Relaxed surfaces of IrReSi2 (P21)

Miller indices refer to the conventional cell with roughly a = 4.8 Å, b = 4.8 Å, c = 4.8 Å, beta = 90.3°. A slab's termination, or an adsorbate's site, needn't be the most stable one. Unless it was free, the lattice is the bulk crystal's, which may come from another functional.

A (001) slab (6 Ir, 6 Re and 12 Si atoms), relaxed in r2SCAN with the first 8 atoms held:
24
Lattice="4.7241 0 0 0 4.7534 0 0 0 27.8964" pbc="T T F"
Re 1.887 4.17 12.138
Si 0.849 1.63 12.374
Si 4.121 4.007 13.08
Re 3.083 1.793 13.316
Ir 0.752 0.556 14.574
Si 1.777 3.15 14.777
Si 3.275 0.774 15.555
Ir 4.299 2.933 15.758
Si 0.819 1.626 7.483
Re 1.949 3.968 7.667
Si 4.308 4.177 7.706
Re 3.168 1.738 8.334
Ir 0.72 0.661 9.788
Si 1.705 3.109 9.896
Si 3.195 0.758 10.626
Ir 4.199 2.946 10.891
Re 1.959 4.103 17.029
Si 0.837 1.535 17.259
Re 3.147 1.718 18.043
Si 4.243 4.021 18.024
Ir 1.031 0.625 19.512
Si 1.889 3.069 19.789
Ir 4.247 3.057 20.249
Si 3.393 0.624 20.29

A (011) slab (8 Ir, 8 Re and 16 Si atoms), relaxed in r2SCAN with the first 12 atoms held:
32
Lattice="4.7241 0 0 -0.0819 6.8113 0 0 0 27.5668" pbc="T T F"
Si 0.767 6.278 11.303
Ir 0.67 3.952 12.069
Re 3.001 5.717 12.077
Si 3.193 3.402 12.91
Re 1.887 1.408 12.958
Si 4.121 0.62 13.498
Si 1.695 5.618 14.069
Ir 4.217 4.763 14.598
Si 0.849 2.784 14.708
Ir 0.752 0.458 15.474
Re 3.083 2.223 15.482
Si 3.193 6.719 16.314
Si 1.752 5.81 7.289
Si 0.79 3.104 7.922
Ir 4.176 5.139 7.9
Ir 0.863 0.803 8.696
Re 3.111 2.617 8.721
Si 3.272 0.215 9.184
Re 1.871 4.991 9.629
Si 4.166 4.256 10.089
Si 1.698 2.278 10.614
Ir 4.202 1.421 11.17
Re 1.882 4.722 16.4
Si 4.148 3.92 16.888
Si 1.771 1.982 17.454
Ir 4.277 1.247 17.947
Re 2.983 5.542 18.708
Ir 0.69 3.676 18.839
Si 0.625 6.024 18.971
Re 1.918 1.155 19.681
Si 3.142 3.263 19.666
Si 4.254 0.893 20.385

A (021) slab (10 Ir, 10 Re and 20 Si atoms), relaxed in r2SCAN with the first 8 atoms held:
40
Lattice="4.7241 0 0 -0.1637 10.8531 0 0 0 23.6917" pbc="T T F"
Si 0.767 0.92 11.535
Ir 0.507 9.325 11.533
Re 1.723 6.63 11.579
Si 1.613 3.811 11.818
Si 3.957 5.713 11.844
Re 3.001 0.145 12.094
Ir 4.135 2.834 12.052
Si 3.029 8.538 12.159
Si 0.609 9.731 7.322
Re 1.785 4.449 7.427
Si 1.735 1.922 7.513
Si 4.093 3.504 7.455
Ir 0.646 7.263 7.609
Si 3.049 6.551 7.689
Ir 4.213 0.952 7.885
Re 2.96 9.067 7.895
Si 0.682 5.393 9.35
Re 1.825 0.254 9.454
Ir 0.673 2.932 9.512
Si 1.551 8.182 9.639
Si 3.939 10.211 9.731
Si 3.169 2.133 9.96
Re 2.937 4.572 9.991
Ir 3.977 7.245 9.964
Ir 0.614 4.937 13.635
Re 1.801 2.174 13.712
Si 0.626 7.381 13.674
Si 4.14 1.277 13.966
Si 1.555 10.184 13.965
Re 2.945 6.625 14.097
Ir 4.017 9.297 14.18
Si 3.11 4.134 14.259
Ir 0.71 0.461 15.786
Re 1.711 8.461 15.755
Re 2.97 2.221 15.981
Si 0.633 2.959 16.115
Si 1.629 5.948 16.118
Ir 4.08 5.044 16.171
Si 4.085 7.604 16.213
Si 2.969 10.557 16.315

A (010) slab (6 Ir, 6 Re and 12 Si atoms), relaxed in r2SCAN with the first 8 atoms held:
24
Lattice="4.7241 0 0 -0.0819 4.8784 0 0 0 27.6407" pbc="T T F"
Ir 0.589 0.592 12.013
Si 3.029 4.489 12.231
Si 0.685 2.792 13.088
Re 2.919 1.851 13.251
Ir 4.054 4.287 14.39
Si 1.613 0.389 14.608
Si 3.957 2.087 15.464
Re 1.723 3.028 15.627
Si 2.955 4.396 7.586
Ir 0.701 0.415 7.675
Si 0.692 2.893 8.106
Re 2.988 1.956 8.477
Si 1.639 0.404 9.83
Ir 3.948 4.27 9.818
Si 3.919 2.03 10.697
Re 1.671 3.034 10.893
Ir 0.579 0.597 16.753
Si 3.006 4.483 17.065
Si 0.526 2.852 17.786
Re 2.899 1.936 17.925
Ir 4.098 4.46 19.213
Si 1.694 0.444 19.842
Re 1.784 2.861 19.965
Si 4.221 2.001 20.088

A (100) slab (6 Ir, 6 Re and 12 Si atoms), relaxed in r2SCAN:
24
Lattice="4.7534 0 0 0 4.8791 0 0 0 27.4933" pbc="T T F"
Si 1.617 1.936 7.458
Ir 0.698 4.456 7.609
Si 3.083 4.523 8.045
Re 4.042 1.971 8.442
Re 1.804 3.041 9.71
Si 0.774 0.547 9.762
Si 4.045 2.863 10.7
Ir 2.955 0.641 10.799
Ir 0.58 4.426 12.01
Si 1.617 2.173 12.074
Si 3.145 4.59 13.003
Re 4.163 1.983 13.157
Re 1.787 3.134 14.336
Si 0.769 0.527 14.49
Si 3.994 2.943 15.42
Ir 2.957 0.691 15.483
Ir 0.578 4.476 16.695
Si 1.668 2.254 16.793
Si 3.15 4.569 17.732
Re 4.181 2.076 17.783
Re 1.665 3.146 19.052
Si 0.707 0.594 19.448
Ir 3.074 0.661 19.885
Si 3.993 3.181 20.035

A (101) slab (8 Ir, 8 Re and 16 Si atoms), relaxed in r2SCAN:
32
Lattice="4.7534 0 0 0 6.7341 0 0 0 27.6429" pbc="T T F"
Si 1.693 1.023 7.258
Si 0.753 5.013 7.869
Re 4.155 0.261 8.007
Ir 3.025 4.542 8.692
Ir 0.704 2.768 8.763
Si 3.147 2.224 9.257
Re 1.768 0.195 9.617
Si 3.994 6.083 10.238
Si 1.579 4.489 10.589
Si 0.772 1.722 11.207
Re 4.097 3.637 11.301
Ir 2.94 1.085 12.124
Ir 0.569 6.161 12.198
Re 1.74 3.61 12.918
Si 3.124 5.564 12.991
Si 3.958 2.731 13.578
Si 1.581 1.188 14.065
Re 4.116 0.309 14.725
Si 0.747 5.09 14.652
Ir 2.946 4.492 15.445
Ir 0.563 2.834 15.519
Re 1.72 0.283 16.342
Si 3.148 2.197 16.436
Si 3.956 6.165 17.054
Si 1.618 4.571 17.405
Re 4.144 3.725 18.026
Si 0.77 1.696 18.386
Ir 3.08 1.152 18.88
Ir 0.648 6.112 18.951
Re 1.778 3.659 19.636
Si 3.13 5.641 19.774
Si 4.069 2.896 20.385

A (10-2) slab (10 Ir, 10 Re and 20 Si atoms), relaxed in r2SCAN:
40
Lattice="4.7534 0 0 0 10.706 0 0 0 23.9934" pbc="T T F"
Si 1.725 1.408 7.359
Ir 0.608 6.761 7.592
Re 1.713 3.87 7.728
Si 3.044 7.589 7.689
Si 0.627 9.23 7.683
Si 4.048 4.727 7.761
Re 4.099 2.242 7.945
Ir 2.947 10.137 8.022
Si 1.596 5.649 9.474
Ir 0.596 0.129 9.589
Re 1.752 8.145 9.735
Si 3.128 1.106 9.817
Si 0.795 2.913 9.762
Ir 3.11 3.862 10.108
Re 4.136 6.596 10.172
Si 3.974 9.039 10.257
Si 1.62 9.976 11.645
Re 1.786 1.725 11.709
Ir 0.685 4.433 11.658
Si 3.177 5.387 12.007
Si 0.8 7.228 11.987
Re 4.163 0.185 12.284
Si 3.997 2.64 12.349
Ir 3.062 8.182 12.335
Si 1.597 3.576 13.737
Re 1.759 6.019 13.821
Ir 0.733 8.753 13.886
Si 0.751 0.804 14.176
Si 3.172 9.703 14.231
Re 4.128 4.47 14.259
Ir 2.972 1.78 14.405
Si 3.973 6.966 14.519
Ir 0.57 2.478 15.971
Re 1.723 10.374 16.048
Si 1.672 7.888 16.233
Si 3.004 3.385 16.31
Si 0.667 5.026 16.305
Re 4.09 8.745 16.266
Ir 2.984 5.855 16.401
Si 4.102 0.501 16.634

A (10-1) slab (8 Ir, 8 Re and 16 Si atoms), relaxed in r2SCAN:
32
Lattice="4.7534 0 0 0 6.848 0 0 0 27.4601" pbc="T T F"
Si 0.659 2.195 7.321
Si 1.698 4.917 7.84
Ir 2.988 2.914 7.946
Re 1.669 0.362 8.699
Re 4.115 5.511 8.662
Si 3.986 1.033 9.208
Ir 0.623 3.016 9.625
Si 3.15 3.867 10.107
Si 0.816 5.66 10.552
Ir 3.036 6.571 11.14
Si 1.612 1.599 11.22
Re 4.149 2.312 12.097
Re 1.792 3.969 12.091
Ir 0.615 6.584 12.816
Si 4.009 4.613 12.954
Si 3.17 0.554 13.436
Si 0.793 2.327 14.024
Si 1.632 5.116 14.506
Ir 2.991 3.145 14.644
Re 1.773 0.569 15.363
Re 4.169 5.76 15.369
Si 3.989 1.281 16.24
Ir 0.66 3.157 16.32
Si 3.193 4.069 16.909
Si 0.774 5.862 17.353
Ir 2.999 6.712 17.835
Si 1.61 1.847 18.252
Re 4.046 2.519 18.762
Re 1.738 4.218 18.798
Ir 0.611 6.815 19.514
Si 4.074 4.812 19.62
Si 3.036 0.686 20.139

A (102) slab (10 Ir, 10 Re and 20 Si atoms), relaxed in r2SCAN:
40
Lattice="4.7534 0 0 0 10.5605 0 0 0 24.049" pbc="T T F"
Si 0.753 8.026 7.314
Re 1.776 2.889 7.546
Si 1.59 0.452 7.619
Si 4.063 1.882 7.586
Ir 0.687 5.639 7.737
Si 3.13 4.912 7.845
Ir 3.035 7.352 7.976
Re 4.191 9.901 8.093
Si 0.771 3.866 9.493
Re 1.746 9.384 9.533
Ir 0.611 1.445 9.702
Si 1.598 6.679 9.767
Si 3.95 8.298 9.935
Ir 2.965 3.021 10.145
Si 3.157 0.628 10.196
Re 4.072 5.683 10.205
Re 1.722 5.119 11.702
Si 0.786 10.192 11.661
Ir 0.594 7.774 11.784
Si 1.581 2.455 11.981
Si 3.957 4.088 12.068
Re 4.099 1.424 12.347
Ir 2.971 9.329 12.265
Si 3.162 6.911 12.388
Re 1.695 0.86 13.844
Ir 0.588 3.522 13.904
Si 0.781 5.915 13.853
Si 1.574 8.806 14.114
Ir 2.988 5.098 14.347
Si 3.974 10.424 14.282
Re 4.122 7.719 14.516
Si 3.147 2.677 14.556
Re 1.814 7.202 15.956
Ir 0.658 9.751 16.073
Si 0.753 1.631 16.204
Ir 3.063 0.903 16.312
Si 3.967 6.091 16.43
Re 4.153 3.654 16.503
Si 1.687 4.661 16.463
Si 3.13 9.077 16.735
